Relaxed structures from a DFT study of these cases:
- a Si dangling bond (backed by two Si and one O) near the interface of HfO2/SiO2 on Si(001)
- a Si dangling bond (backed by two Si and one O) with added F near the interface of HfO2/SiO2 on Si(001)

They can include metastable forms and reference structures, such as a clean host or a free molecule. Learned potentials proposed many of the starting structures, and made any amorphous part.

A periodic cell (FH4Hf33O130Si122, net moment 1 μB), relaxed in r2SCAN:
290
Lattice="10.8885 0 0 0 10.8885 0 1.0762 -0.3654 37.9438" pbc="T T T"
O 2.855 2.736 0.117
O 8.314 8.11 0.168
Si 9.458 9.266 0.233
Si 4.036 3.86 0.256
Si 2.003 7.049 0.349
Si 1.594 1.738 0.393
Si 4.102 9.388 0.391
Si 7.513 1.797 0.541
Si 7.198 6.968 0.467
Si 9.186 3.579 0.579
Si 0.239 8.148 1.519
Si 2.826 0.054 1.593
Si 5.676 2.784 1.626
Si 8.484 0.017 1.69
Si 3.032 5.466 1.696
Si 5.631 8.193 1.718
Si 0.104 2.765 1.837
Si 8.307 5.383 1.773
Si 4.272 1.387 2.946
Si 1.57 4.161 3.042
Si 9.781 6.795 2.966
Si 1.523 9.533 2.973
Si 7.034 9.569 3.016
Si 6.926 4.102 3.136
Si 4.34 6.806 3.106
Si 9.783 1.29 3.169
Si 5.628 0.031 4.349
Si 2.933 2.742 4.366
Si 8.355 2.705 4.423
Si 0.215 5.488 4.407
Si 2.909 8.198 4.368
Si 8.397 8.16 4.35
Si 5.645 5.468 4.515
Si 0.252 10.833 4.483
Si 6.983 1.351 5.75
Si 9.748 4.091 5.744
Si 1.556 6.848 5.749
Si 4.284 9.56 5.73
Si 1.605 1.373 5.774
Si 4.255 4.085 5.794
Si 7.055 6.833 5.783
Si 9.728 9.491 5.783
Si 8.354 -0.005 7.114
Si 0.213 2.726 7.125
Si 5.632 2.697 7.122
Si 8.399 5.418 7.149
Si 2.875 5.468 7.117
Si 5.63 8.199 7.122
Si 2.948 0.018 7.151
Si 0.204 8.154 7.162
Si 4.302 1.377 8.519
Si 9.724 1.353 8.467
Si 7.014 4.001 8.476
Si 1.559 4.105 8.489
Si 4.213 6.828 8.468
Si 9.745 6.805 8.532
Si 1.56 9.539 8.488
Si 7.02 9.549 8.502
F 6.876 6.67 8.643
Si 11.069 -0.006 9.841
Si 5.77 5.571 9.756
Si 5.694 0.033 9.874
Si 8.356 2.676 9.868
Si 2.986 2.817 9.854
Si 11.104 5.448 9.888
Si 2.919 8.193 9.869
Si 8.371 8.183 9.917
Si 1.584 1.399 11.064
Si 9.679 4.093 11.194
Si 4.396 4.178 11.211
Si 1.581 6.823 11.234
Si 4.358 9.532 11.199
Si 7.024 1.355 11.307
Si 7.004 6.84 11.322
Si 9.719 9.553 11.274
Si 2.973 0.095 12.414
Si 11.072 2.668 12.437
Si 2.992 5.513 12.596
Si 8.357 5.46 12.633
Si 11.112 8.184 12.604
Si 8.336 -0.034 12.721
Si 5.67 2.757 12.654
Si 5.679 8.207 12.69
Si 1.542 4.057 13.708
Si 1.682 9.611 13.76
Si 4.29 1.324 13.935
Si 9.799 1.335 13.929
Si 9.754 6.823 13.97
Si 7.017 4.111 14.055
Si 4.244 6.926 14.066
Si 7.005 9.509 14.199
Si 2.627 2.529 15.073
Si 10.963 5.184 15.104
Si 0.567 0.192 15.181
Si 8.745 2.968 15.214
Si 5.851 5.771 15.328
Si 3.285 8.782 15.254
Si 5.094 10.428 15.28
Si 8.243 7.853 15.487
O 1.573 1.401 15.624
O 9.863 4.085 15.7
O 7.063 6.768 15.783
H 0.877 5.787 16.191
O 3.055 3.347 16.412
O 8.204 2.18 16.541
O 11.201 10.256 16.581
H 5.347 -0.01 16.68
O 5.104 5.423 16.735
O 2.486 8.655 16.713
O 8.904 8.109 16.977
Si 1.28 9.367 17.558
O 6.485 3.566 17.879
Si 7.864 2.727 18.025
Si 2.594 3.388 17.963
O 10.033 5.92 17.995
O 1.071 3.982 18.095
Si 5.315 4.655 18.13
Si 9.784 7.509 18.211
O 11.219 8.254 18.248
O 9.225 3.482 18.526
O 2.686 1.899 18.563
O 3.832 4.21 18.648
Si 10.504 4.505 18.659
O 1.96 10.267 18.718
O 7.431 1.526 18.99
O 5.95 5.578 19.301
Si 2.073 0.775 19.532
O 8.998 7.739 19.642
O 0.575 1.307 19.897
O 6.673 10.08 19.988
O 10.729 4.768 20.229
Si 7.537 0.555 20.263
O 9.137 0.275 20.428
Si 6.386 5.197 20.816
O 2.941 0.6 20.879
Si 10.394 1.051 21.055
O 7.83 4.542 21.09
Si 9.195 8 21.233
Hf 5.998 8.811 21.318
O 5.283 4.164 21.443
O 6.381 6.672 21.515
O 10.363 8.968 21.587
O 7.089 1.212 21.661
O 3.251 5.768 21.663
Hf 9.718 4.478 21.833
O 10.03 2.431 21.903
O 4.145 8.242 21.881
O 9.324 6.593 22.091
O 1.546 7.707 22.148
O 7.855 8.581 22.062
O 2.846 3.154 22.172
Si 3.886 4.376 22.195
O 11.045 0.293 22.335
Si 3.01 7.195 22.368
O 5.388 10.289 22.579
Hf 3.148 1.046 22.793
O 11.291 4.826 23.149
Hf 0.69 9.245 23.123
Hf 7.58 6.647 23.337
O 2.582 9.965 23.288
Hf 6.577 0.857 23.543
O 4.903 1.971 23.586
O 1.588 1.822 23.737
O 6.467 5.018 23.819
O 3.836 4.612 23.852
Hf 10.432 1.549 23.957
O 8.406 1.992 24.011
O 8.857 4.874 23.954
O 3.342 7.218 24.044
O 5.876 7.626 24.04
Hf 4.434 9.203 24.125
Hf 1.843 3.837 24.175
Hf 10.427 6.043 24.733
O 11.46 7.837 24.657
O 10.629 10.609 24.729
O 8.727 7.463 24.79
O 6.217 10.153 24.894
Hf 7.501 3.616 25.011
Hf 5.037 5.934 24.983
O 3.714 0.346 25.055
O 10.995 3.083 25.257
O 1.376 5.489 25.468
O 6.578 1.678 25.551
Hf 4.539 2.209 25.722
O 2.714 3.018 25.899
O 5.585 4.02 25.929
Hf 2.153 7.326 26.006
O 3.712 8.781 26.029
O 6.696 6.279 26.321
O 3.756 6.032 26.505
O 8.597 9.777 26.522
O 9.785 6.001 26.608
Hf 6.813 -0.239 26.758
O 1.449 0.782 26.842
Hf 8.292 7.594 26.783
Hf 10.516 10.427 26.784
O 7.992 3.764 26.904
O 1.275 9.127 26.863
Hf 3.014 10.482 26.9
O 9.918 1.459 27.027
Hf 0.933 2.721 27.154
O 4.686 0.895 27.35
O 6.489 8.82 27.553
Hf 6.504 4.921 27.888
O 9.967 7.951 28.017
O 1.942 6.911 28.067
O 7.261 1.137 28.191
O 10.384 3.918 28.199
O 2.233 3.798 28.314
Hf 8.871 2.5 28.372
O 4.898 3.672 28.448
Hf 3.373 5.477 28.487
O 8.017 6.177 28.546
Hf 9.949 5.858 28.746
O 5.218 6.392 28.843
O 2.765 9.727 28.86
O 10.613 10.34 28.867
Hf 0.828 8.517 28.97
Hf 5.591 1.884 29.198
O 0.918 1.871 29.339
O 7.292 3.474 29.397
Hf 5.757 8.332 29.382
O 5.402 10.489 29.654
O 3.72 1.511 29.89
O 11.064 6.94 30.106
Hf 2.349 2.974 30.193
O 9.273 1.887 30.267
O 2.899 5.117 30.374
O 7.372 8.207 30.359
Hf 3.598 10.368 30.514
Hf 10.892 0.494 30.577
O 9.529 4.671 30.731
O 4.394 8.474 30.881
O 0.914 9.366 30.877
O 5.843 2.504 31.229
Hf 7.921 3.248 31.386
O 1.935 0.861 31.596
O 1.046 3.692 31.644
Si 10.568 4.508 31.949
Si 7.702 8.406 31.928
O 3.493 3.382 32.062
O 7.061 4.932 32.06
Hf 11.155 7.87 32.127
O 2.385 7.215 32.248
O 9.163 7.844 32.19
O 9.872 0.094 32.266
O 7.452 9.954 32.3
Hf 2.505 5.187 32.45
Si 4.822 2.599 32.501
O 7.799 1.709 32.618
O 11.226 5.817 32.614
O 6.491 7.592 32.746
O 3.198 9.839 32.69
Si 8.398 0.248 32.909
O 4.25 1.116 32.873
O 4.713 5.946 32.932
Hf 4.046 7.955 32.947
Si 2.735 0.476 32.983
O 9.748 3.595 33.051
Si 6.363 5.939 33.078
O 5.434 3.315 33.833
O 11.185 8.723 33.915
O 1.912 0.778 34.304
O 2.426 5.199 34.411
O 8.251 0.066 34.533
O 7.174 5.833 34.491
Si 9.97 3.44 34.712
O 3.402 7.62 34.805
O 11.496 2.885 35.052
O 8.774 2.512 35.242
O 9.244 7.466 35.222
O 3.476 2.54 35.311
O 9.627 4.914 35.266
Si 10.741 8.139 35.343
Si 1.944 1.959 35.426
Si 5.103 2.797 35.359
Si 2.428 6.455 35.426
Si 7.8 1.242 35.543
O 6.186 1.569 35.51
Si 8.473 6.059 35.453
O 11.809 6.982 35.715
O 5.431 3.81 36.596
O 10.793 9.225 36.581
O 1.852 1.273 36.892
O 2.856 5.888 36.89
O 8.149 0.779 37.042
O 7.85 5.992 36.953
H 5.825 9.595 37.123
H 10.751 3.637 37.195
O 4.095 7.888 37.859

A periodic cell (FH4Hf33O130Si122, charge -1), relaxed in r2SCAN:
290
Lattice="10.8885 0 0 0 10.8885 0 1.0762 -0.3654 37.9438" pbc="T T T"
O 2.856 2.727 0.085
O 8.315 8.106 0.147
Si 9.457 9.264 0.247
Si 4.032 3.852 0.266
Si 1.596 1.734 0.396
Si 1.998 7.044 0.367
Si 4.097 9.38 0.395
Si 7.198 6.969 0.476
Si 7.507 1.793 0.558
Si 9.177 3.573 0.585
Si 0.236 8.146 1.529
Si 2.825 0.05 1.587
Si 5.667 2.777 1.633
Si 8.482 0.012 1.699
Si 3.026 5.455 1.702
Si 5.63 8.19 1.72
Si 0.106 2.765 1.828
Si 8.303 5.382 1.773
Si 4.266 1.373 2.96
Si 9.775 6.79 2.983
Si 1.528 9.536 2.977
Si 7.03 9.563 3.031
Si 6.919 4.102 3.136
Si 1.557 4.155 3.058
Si 4.342 6.796 3.107
Si 9.791 1.292 3.168
Si 5.63 0.022 4.366
Si 2.927 2.736 4.363
Si 8.347 2.7 4.404
Si 0.21 5.493 4.425
Si 2.908 8.186 4.353
Si 8.396 8.159 4.364
Si 5.636 5.457 4.521
Si 0.257 10.838 4.482
Si 9.717 4.088 5.746
Si 4.282 9.528 5.735
Si 1.605 1.371 5.787
Si 6.993 1.359 5.756
Si 4.243 4.074 5.793
Si 7.047 6.827 5.801
Si 1.565 6.858 5.758
Si 9.732 9.497 5.787
Si 2.945 -0.02 7.139
Si 8.36 -0.006 7.105
Si 5.643 2.695 7.126
Si 11.063 2.722 7.111
Si 2.875 5.479 7.124
Si 5.653 8.192 7.134
Si 8.392 5.441 7.16
Si 11.09 8.158 7.154
Si 4.323 1.293 8.504
Si 9.713 1.349 8.478
Si 1.472 4.122 8.473
Si 7.003 4.079 8.499
Si 4.29 6.818 8.495
Si 9.733 6.817 8.532
Si 1.557 9.526 8.501
Si 7.036 9.537 8.499
F 4.156 3.983 8.678
Si 3.067 2.897 9.718
Si 11.088 0.013 9.847
Si 5.704 -0.005 9.873
Si 8.353 2.711 9.851
Si 5.659 5.458 9.895
Si 11.068 5.455 9.889
Si 2.952 8.189 9.858
Si 8.383 8.194 9.882
Si 1.634 1.457 11.008
Si 9.682 4.085 11.211
Si 1.591 6.816 11.22
Si 7.008 6.837 11.23
Si 4.351 9.538 11.216
Si 7.022 1.366 11.287
Si 9.726 9.557 11.263
Si 4.337 4.122 11.361
Si 2.964 0.118 12.388
Si 11.09 2.651 12.411
Si 2.966 5.529 12.645
Si 8.347 5.474 12.589
Si 5.689 8.19 12.645
Si 11.122 8.184 12.583
Si 8.338 -0.025 12.697
Si 5.695 2.732 12.701
Si 1.524 4.042 13.723
Si 1.686 9.625 13.749
Si 4.284 1.312 13.945
Si 9.802 1.344 13.924
Si 9.747 6.823 13.947
Si 7.035 4.131 14.053
Si 4.258 6.935 14.069
Si 7.006 9.5 14.166
Si 2.627 2.52 15.072
Si 10.949 5.187 15.092
Si 0.566 0.196 15.168
Si 8.752 2.983 15.2
Si 3.289 8.789 15.235
Si 5.86 5.778 15.319
Si 5.099 10.412 15.264
Si 8.243 7.858 15.463
O 1.574 1.397 15.645
O 9.863 4.093 15.731
O 7.064 6.778 15.797
H 0.858 5.814 16.172
O 3.063 3.341 16.416
O 8.192 2.197 16.531
O 11.197 10.257 16.576
H 5.371 -0.04 16.666
O 5.117 5.416 16.733
O 2.491 8.658 16.707
O 8.91 8.115 16.964
Si 1.282 9.37 17.538
O 6.474 3.553 17.922
Si 7.863 2.726 18.016
Si 2.594 3.393 17.956
O 10.029 5.926 18.005
O 1.069 3.983 18.096
Si 5.311 4.657 18.128
Si 9.786 7.519 18.194
O 11.223 8.26 18.248
O 9.22 3.483 18.535
O 2.687 1.911 18.581
Si 10.501 4.506 18.646
O 3.825 4.221 18.652
O 1.958 10.268 18.712
O 7.457 1.509 18.98
O 5.941 5.585 19.305
Si 2.068 0.773 19.523
O 9.002 7.75 19.637
O 0.569 1.301 19.897
O 6.672 10.079 19.992
O 10.727 4.761 20.224
Si 7.538 0.555 20.26
O 9.132 0.263 20.457
Si 6.38 5.194 20.812
O 2.929 0.596 20.88
Si 10.395 1.046 21.059
O 7.825 4.543 21.1
Si 9.194 7.998 21.227
Hf 5.998 8.804 21.309
O 5.28 4.16 21.447
O 6.373 6.666 21.521
O 10.356 8.965 21.605
O 7.077 1.219 21.653
O 3.249 5.767 21.668
Hf 9.72 4.476 21.822
O 10.031 2.427 21.91
O 4.145 8.241 21.894
O 9.323 6.59 22.087
O 7.851 8.573 22.059
O 2.84 3.154 22.175
Si 3.883 4.373 22.195
O 1.545 7.706 22.155
O 11.055 0.293 22.339
Si 3.009 7.193 22.374
O 5.395 10.28 22.577
Hf 3.14 1.043 22.786
Hf 0.69 9.245 23.129
O 11.288 4.824 23.151
Hf 7.579 6.639 23.332
O 2.584 9.964 23.293
Hf 6.575 0.856 23.535
O 4.898 1.963 23.583
O 1.588 1.822 23.744
O 6.465 5.012 23.823
O 3.835 4.608 23.854
Hf 10.432 1.549 23.958
O 8.405 1.988 24.011
O 8.855 4.873 23.959
O 3.341 7.213 24.05
O 5.876 7.619 24.048
Hf 4.437 9.199 24.124
Hf 1.841 3.836 24.176
Hf 10.425 6.041 24.733
O 11.458 7.837 24.664
O 10.628 10.608 24.733
O 8.724 7.46 24.79
O 6.217 10.152 24.892
Hf 7.5 3.613 25.012
Hf 5.036 5.929 24.986
O 3.714 0.342 25.061
O 10.993 3.08 25.261
O 6.575 1.677 25.547
O 1.374 5.488 25.47
Hf 4.537 2.204 25.719
O 2.713 3.017 25.902
O 5.584 4.016 25.933
Hf 2.153 7.323 26.01
O 3.712 8.779 26.03
O 6.695 6.277 26.326
O 3.755 6.028 26.508
O 8.597 9.775 26.523
O 9.784 6.001 26.609
Hf 6.813 -0.238 26.756
O 1.45 0.779 26.844
Hf 8.292 7.591 26.783
Hf 10.517 10.424 26.788
O 7.992 3.763 26.905
O 1.276 9.125 26.868
Hf 3.016 10.479 26.904
O 9.918 1.456 27.032
Hf 0.934 2.718 27.158
O 4.688 0.895 27.352
O 6.485 8.823 27.554
Hf 6.505 4.919 27.892
O 9.967 7.951 28.018
O 1.945 6.912 28.07
O 7.262 1.138 28.19
O 10.385 3.918 28.198
O 2.234 3.797 28.316
Hf 8.872 2.5 28.377
O 4.898 3.675 28.454
Hf 3.375 5.475 28.493
O 8.017 6.177 28.547
Hf 9.949 5.858 28.75
O 5.219 6.393 28.846
O 2.766 9.729 28.866
O 10.613 10.339 28.87
Hf 0.828 8.516 28.976
Hf 5.592 1.884 29.203
O 0.917 1.871 29.339
O 7.294 3.474 29.4
Hf 5.755 8.334 29.385
O 5.406 10.494 29.66
O 3.719 1.513 29.887
O 11.066 6.937 30.105
Hf 2.348 2.974 30.197
O 9.275 1.886 30.268
O 2.898 5.114 30.377
O 7.372 8.208 30.359
Hf 3.602 10.371 30.52
Hf 10.893 0.493 30.582
O 9.53 4.672 30.728
O 4.394 8.477 30.881
O 0.908 9.364 30.881
O 5.84 2.508 31.229
Hf 7.921 3.249 31.394
O 1.935 0.86 31.593
O 1.043 3.689 31.646
Si 7.702 8.403 31.93
Si 10.566 4.507 31.951
O 3.491 3.38 32.063
O 7.058 4.933 32.057
Hf 11.156 7.87 32.14
O 2.385 7.213 32.249
O 9.163 7.838 32.184
O 9.87 0.096 32.268
O 7.455 9.95 32.301
Si 4.821 2.598 32.506
Hf 2.504 5.185 32.46
O 7.794 1.703 32.61
O 11.226 5.816 32.615
O 6.49 7.591 32.744
O 3.193 9.837 32.688
Si 8.396 0.246 32.915
O 4.249 1.109 32.859
O 4.712 5.945 32.931
Si 2.732 0.476 32.984
O 9.739 3.595 33.046
Hf 4.043 7.953 32.957
Si 6.362 5.937 33.082
O 5.433 3.312 33.834
O 11.177 8.728 33.918
O 1.907 0.778 34.299
O 2.43 5.202 34.414
O 8.247 0.066 34.534
O 7.173 5.833 34.49
Si 9.965 3.439 34.715
O 3.399 7.617 34.804
O 11.493 2.884 35.037
O 8.766 2.511 35.229
O 9.24 7.467 35.212
O 3.471 2.54 35.293
O 9.623 4.917 35.256
Si 1.941 1.958 35.429
Si 5.099 2.797 35.368
Si 2.425 6.454 35.44
Si 10.735 8.143 35.353
O 6.181 1.564 35.503
Si 8.47 6.061 35.462
Si 7.795 1.241 35.553
O 11.802 6.978 35.699
O 5.43 3.81 36.596
O 10.795 9.224 36.586
O 1.85 1.269 36.886
O 2.847 5.887 36.898
O 8.149 0.782 37.045
O 7.848 5.992 36.954
H 5.817 9.58 37.12
H 10.723 3.616 37.188
O 4.091 7.878 37.855

A periodic cell (FH4Hf33O130Si122, net moment 1 μB), relaxed in r2SCAN:
290
Lattice="10.8885 0 0 0 10.8885 0 1.0762 -0.3654 37.9438" pbc="T T T"
O 2.854 2.73 0.109
O 8.316 8.108 0.169
Si 9.458 9.264 0.236
Si 4.032 3.854 0.257
Si 1.592 1.734 0.388
Si 2 7.042 0.353
Si 4.101 9.382 0.388
Si 7.509 1.793 0.545
Si 7.198 6.966 0.467
Si 9.181 3.575 0.578
Si 0.238 8.145 1.524
Si 2.827 0.051 1.585
Si 5.67 2.777 1.63
Si 8.483 0.014 1.694
Si 3.026 5.456 1.7
Si 5.631 8.19 1.717
Si 0.104 2.765 1.828
Si 8.306 5.38 1.772
Si 4.268 1.373 2.952
Si 9.778 6.79 2.973
Si 1.528 9.537 2.968
Si 7.032 9.563 3.021
Si 6.92 4.102 3.13
Si 1.558 4.154 3.05
Si 4.341 6.797 3.099
Si 9.79 1.292 3.164
Si 5.633 0.022 4.362
Si 2.929 2.736 4.363
Si 8.348 2.702 4.406
Si 0.209 5.491 4.423
Si 2.908 8.188 4.351
Si 8.398 8.159 4.361
Si 5.634 5.456 4.519
Si 0.258 10.836 4.48
Si 9.718 4.089 5.741
Si 4.284 9.528 5.727
Si 1.605 1.37 5.78
Si 6.994 1.357 5.75
Si 4.245 4.074 5.79
Si 7.048 6.826 5.793
Si 1.565 6.857 5.751
Si 9.734 9.495 5.781
Si 2.946 -0.021 7.141
Si 8.361 -0.009 7.106
Si 5.646 2.692 7.127
Si 11.064 2.721 7.113
Si 2.874 5.479 7.124
Si 5.653 8.19 7.136
Si 8.39 5.44 7.162
Si 11.09 8.158 7.155
Si 4.324 1.291 8.499
Si 9.712 1.348 8.474
Si 1.472 4.122 8.468
Si 7.003 4.078 8.497
Si 4.292 6.815 8.49
Si 9.732 6.817 8.527
Si 1.558 9.524 8.496
Si 7.036 9.535 8.495
F 4.154 3.979 8.696
Si 3.069 2.899 9.727
Si 5.704 -0.005 9.88
Si 11.089 0.011 9.852
Si 8.353 2.708 9.86
Si 5.659 5.457 9.907
Si 11.069 5.455 9.894
Si 2.953 8.187 9.864
Si 8.384 8.193 9.89
Si 1.637 1.454 11.006
Si 9.683 4.086 11.21
Si 1.592 6.816 11.22
Si 7.009 6.837 11.233
Si 4.354 9.533 11.214
Si 7.022 1.364 11.291
Si 9.727 9.556 11.264
Si 4.339 4.12 11.369
Si 2.964 0.116 12.4
Si 11.092 2.648 12.422
Si 8.348 5.47 12.604
Si 11.122 8.181 12.591
Si 8.338 -0.029 12.706
Si 5.697 2.73 12.714
Si 2.965 5.53 12.654
Si 5.691 8.189 12.658
Si 1.524 4.044 13.724
Si 1.686 9.62 13.751
Si 9.802 1.339 13.923
Si 4.284 1.31 13.953
Si 9.749 6.821 13.952
Si 7.034 4.127 14.063
Si 4.254 6.938 14.073
Si 7.007 9.499 14.174
Si 2.624 2.524 15.084
Si 10.953 5.187 15.105
Si 0.565 0.19 15.179
Si 8.753 2.973 15.217
Si 3.286 8.79 15.25
Si 5.854 5.777 15.335
Si 5.102 10.415 15.277
Si 8.248 7.856 15.479
O 1.57 1.397 15.635
O 9.866 4.086 15.72
O 7.065 6.777 15.787
H 0.865 5.814 16.18
O 3.056 3.345 16.419
O 8.2 2.182 16.537
O 11.198 10.248 16.576
H 5.382 -0.036 16.676
O 5.104 5.428 16.739
O 2.488 8.655 16.71
O 8.914 8.112 16.967
Si 1.28 9.366 17.555
O 6.48 3.565 17.879
Si 7.86 2.727 18.023
Si 2.592 3.391 17.969
O 10.029 5.921 17.995
O 1.068 3.985 18.094
Si 5.313 4.656 18.133
Si 9.785 7.511 18.207
O 11.223 8.252 18.248
O 9.221 3.482 18.526
O 2.683 1.904 18.572
O 3.83 4.215 18.652
Si 10.5 4.506 18.657
O 1.959 10.269 18.712
O 7.429 1.524 18.988
O 5.951 5.578 19.303
Si 2.07 0.774 19.533
O 8.997 7.744 19.637
O 0.571 1.302 19.897
O 6.668 10.081 19.988
O 10.725 4.767 20.227
Si 7.532 0.556 20.262
O 9.131 0.274 20.43
Si 6.385 5.196 20.818
O 2.935 0.596 20.881
Si 10.39 1.049 21.056
O 7.828 4.54 21.092
Si 9.193 8.001 21.23
Hf 5.996 8.811 21.317
O 5.281 4.163 21.444
O 6.379 6.671 21.516
O 10.363 8.966 21.584
O 7.083 1.214 21.659
O 3.25 5.767 21.663
Hf 9.717 4.477 21.833
O 10.028 2.431 21.903
O 4.143 8.241 21.881
O 9.321 6.593 22.087
O 1.544 7.706 22.149
O 7.854 8.582 22.059
O 2.845 3.152 22.172
Si 3.884 4.375 22.195
O 11.039 0.292 22.336
Si 3.008 7.194 22.369
O 5.386 10.288 22.579
Hf 3.146 1.044 22.794
O 11.29 4.826 23.149
Hf 0.688 9.243 23.123
Hf 7.579 6.647 23.337
O 2.579 9.964 23.289
Hf 6.575 0.857 23.543
O 4.901 1.97 23.587
O 1.585 1.821 23.737
O 6.466 5.018 23.819
O 3.834 4.611 23.852
Hf 10.43 1.548 23.958
O 8.404 1.992 24.01
O 8.856 4.875 23.953
O 3.341 7.217 24.045
O 5.875 7.626 24.04
Hf 4.432 9.202 24.126
Hf 1.841 3.836 24.175
Hf 10.425 6.042 24.735
O 11.458 7.836 24.658
O 10.628 10.608 24.73
O 8.726 7.463 24.79
O 6.215 10.153 24.894
Hf 7.499 3.616 25.011
Hf 5.035 5.933 24.983
O 3.712 0.345 25.055
O 10.993 3.082 25.257
O 1.374 5.488 25.469
O 6.577 1.678 25.55
Hf 4.538 2.208 25.723
O 2.712 3.017 25.899
O 5.583 4.02 25.928
Hf 2.151 7.325 26.007
O 3.71 8.78 26.029
O 6.695 6.278 26.321
O 3.755 6.031 26.505
O 8.596 9.776 26.522
O 9.783 6 26.608
Hf 6.811 -0.24 26.758
O 1.448 0.781 26.843
Hf 8.291 7.593 26.784
Hf 10.515 10.426 26.785
O 7.991 3.764 26.904
O 1.274 9.126 26.865
Hf 3.013 10.481 26.901
O 9.916 1.458 27.027
Hf 0.931 2.72 27.154
O 4.685 0.894 27.35
O 6.488 8.819 27.553
Hf 6.502 4.92 27.888
O 9.966 7.95 28.018
O 1.94 6.91 28.067
O 7.26 1.136 28.191
O 10.383 3.918 28.199
O 2.232 3.796 28.315
Hf 8.869 2.499 28.373
O 4.897 3.67 28.446
Hf 3.371 5.476 28.488
O 8.015 6.177 28.546
Hf 9.947 5.858 28.747
O 5.216 6.391 28.844
O 2.763 9.726 28.861
O 10.612 10.339 28.868
Hf 0.827 8.516 28.971
Hf 5.59 1.883 29.198
O 0.916 1.871 29.34
O 7.29 3.473 29.398
Hf 5.756 8.331 29.383
O 5.402 10.488 29.654
O 3.719 1.511 29.89
O 11.063 6.939 30.107
Hf 2.347 2.973 30.194
O 9.27 1.886 30.268
O 2.898 5.115 30.375
O 7.372 8.206 30.361
Hf 3.598 10.367 30.514
Hf 10.89 0.494 30.578
O 9.527 4.67 30.732
O 4.394 8.473 30.882
O 0.911 9.365 30.879
O 5.841 2.503 31.229
Hf 7.919 3.247 31.387
O 1.934 0.861 31.595
O 1.044 3.691 31.645
Si 10.566 4.507 31.949
Si 7.7 8.405 31.93
O 3.491 3.381 32.063
O 7.059 4.931 32.061
Hf 11.154 7.869 32.129
O 2.383 7.214 32.249
O 9.161 7.843 32.193
O 9.87 0.094 32.268
O 7.45 9.953 32.302
Si 4.82 2.598 32.502
Hf 2.503 5.186 32.451
O 7.796 1.708 32.619
O 11.224 5.816 32.615
O 6.489 7.591 32.746
O 3.197 9.838 32.69
Si 8.397 0.247 32.911
O 4.248 1.115 32.873
O 4.711 5.944 32.933
Hf 4.044 7.954 32.949
Si 2.733 0.475 32.983
O 9.745 3.594 33.051
Si 6.362 5.938 33.079
O 5.432 3.314 33.834
O 11.185 8.723 33.917
O 1.909 0.778 34.302
O 2.425 5.198 34.412
O 8.25 0.065 34.535
O 7.173 5.833 34.491
Si 9.967 3.439 34.712
O 3.402 7.617 34.807
O 11.493 2.884 35.051
O 8.772 2.512 35.243
O 9.243 7.466 35.224
O 3.473 2.54 35.31
O 9.626 4.914 35.265
Si 10.741 8.138 35.346
Si 1.941 1.959 35.424
Si 5.1 2.796 35.36
Si 2.427 6.453 35.429
Si 7.797 1.241 35.545
O 6.184 1.568 35.511
Si 8.472 6.059 35.454
O 11.808 6.981 35.717
O 5.429 3.809 36.598
O 10.793 9.224 36.585
O 1.848 1.269 36.888
O 2.853 5.883 36.893
O 8.146 0.778 37.044
O 7.85 5.991 36.953
H 5.823 9.583 37.116
H 10.741 3.631 37.192
O 4.094 7.879 37.863
